Relaxed crystal structures

BaAs3 (C2/m), relaxed in r2SCAN+rVV10:
{"group": "C2/m", "cell": {"a": 10.165, "b": 7.787, "c": 6.044, "beta": 113.41}, "sites": [["Ba", "4i", 0.1633, 0, 0.3372], ["As", "4i", 0.4953, 0, 0.2028], ["As", "8j", 0.1391, 0.235, 0.8171]]}

BaIrIn2 (Cmcm), relaxed in r2SCAN+rVV10:
{"group": "Cmcm", "cell": {"a": 4.463, "b": 11.464, "c": 8.034}, "sites": [["Ba", "4c", 0, 0.0528, 0.25], ["Ir", "4c", 0, 0.7831, 0.25], ["In", "8f", 0, 0.3349, 0.055]]}

BaYTe2 (R-3m), relaxed in r2SCAN+rVV10:
{"group": "R-3m", "cell": {"a": 4.542, "c": 23.323}, "sites": [["Ba", "3a", 0, 0, 0], ["Y", "3b", 0, 0, 0.5], ["Te", "6c", 0, 0, 0.2389]]}

BaAcTe2 (R-3m), relaxed in r2SCAN+rVV10:
{"group": "R-3m", "cell": {"a": 4.795, "c": 23.872}, "sites": [["Ba", "3a", 0, 0, 0], ["Ac", "3b", 0, 0, 0.5], ["Te", "6c", 0, 0, 0.2463]]}

BaPb3Bi4 (P4/mmm), relaxed in r2SCAN+rVV10:
{"group": "P4/mmm", "cell": {"a": 5.16, "c": 9.698}, "sites": [["Ba", "1a", 0, 0, 0], ["Pb", "1c", 0.5, 0.5, 0], ["Pb", "1b", 0, 0, 0.5], ["Pb", "1d", 0.5, 0.5, 0.5], ["Bi", "4i", 0, 0.5, 0.2621]]}

BaAcTe2 (P4/mmm), relaxed in r2SCAN+rVV10:
{"group": "P4/mmm", "cell": {"a": 4.812, "c": 6.803}, "sites": [["Ba", "1a", 0, 0, 0], ["Ac", "1d", 0.5, 0.5, 0.5], ["Te", "1c", 0.5, 0.5, 0], ["Te", "1b", 0, 0, 0.5]]}

BaCaAc2Te4 (R-3m), relaxed in r2SCAN+rVV10:
{"group": "R-3m", "cell": {"a": 4.682, "c": 46.759}, "sites": [["Ba", "3a", 0, 0, 0], ["Ca", "3b", 0, 0, 0.5], ["Ac", "6c", 0, 0, 0.2463], ["Te", "6c", 0, 0, 0.13], ["Te", "6c", 0, 0, 0.3788]]}

BaThAsTe (R3m), relaxed in r2SCAN+rVV10:
{"group": "R3m", "cell": {"a": 4.459, "c": 23.407}, "sites": [["Ba", "3a", 0, 0, 0], ["Te", "3a", 0, 0, 0.2331], ["Th", "3a", 0, 0, 0.4833], ["As", "3a", 0, 0, 0.7528]]}

BaLuTe2 (R-3m), relaxed in r2SCAN+rVV10:
{"group": "R-3m", "cell": {"a": 4.471, "c": 23.218}, "sites": [["Ba", "3a", 0, 0, 0], ["Lu", "3b", 0, 0, 0.5], ["Te", "6c", 0, 0, 0.2366]]}

BaSn3Sb4 (Pm-3m), relaxed in PBEsol:
{"group": "Pm-3m", "cell": {"a": 6.32}, "sites": [["Ba", "1a", 0, 0, 0], ["Sn", "3c", 0, 0.5, 0.5], ["Sb", "1b", 0.5, 0.5, 0.5], ["Sb", "3d", 0.5, 0, 0]]}
